Relaxed surfaces of PdTeO6H2 (P1)

Miller indices refer to the conventional cell with roughly a = 5.2 Å, b = 5.3 Å, c = 5.0 Å, alpha = 69.5°, beta = 111.0°, gamma = 120.4°. A slab's termination, or an adsorbate's site, needn't be the most stable one. Unless it was free, the lattice is the bulk crystal's, which may come from another functional.

A (001) slab (6 H, 18 O, 3 Pd and 3 Te atoms), relaxed in r2SCAN+rVV10 with the first 10 atoms held:
30
Lattice="5.1582 0 0 2.604 4.5316 0 0 0 27.3079" pbc="T T F"
H 3.833 2.472 11.638
O 1.568 1.539 12.603
O 4.05 2.777 12.572
O 6.88 4.366 12.565
Pd 5.048 1.357 13.615
Te 2.329 2.934 13.67
O 3.339 1.546 14.729
O 5.921 2.729 14.724
O 3.179 4.354 14.658
H 3.636 1.818 15.67
H 3.862 0.152 7.188
O 4.074 0.563 8.043
O 1.786 2.196 8.033
O 4.183 3.885 8.086
Pd 2.517 3.69 9.121
Te 2.322 0.765 9.152
O 0.777 0.562 10.222
O 3.214 2.159 10.159
O 5.946 3.89 10.207
H 6.23 4.167 11.139
H 1.241 0.09 16.139
O 1.452 0.381 17.081
O 4.261 1.992 17.072
O 6.744 3.66 17.131
Pd 5.067 3.484 18.141
Te 4.887 0.559 18.159
O 5.714 1.941 19.19
O 3.348 0.321 19.255
O 3.363 3.69 19.273
H 3.673 4.095 20.101
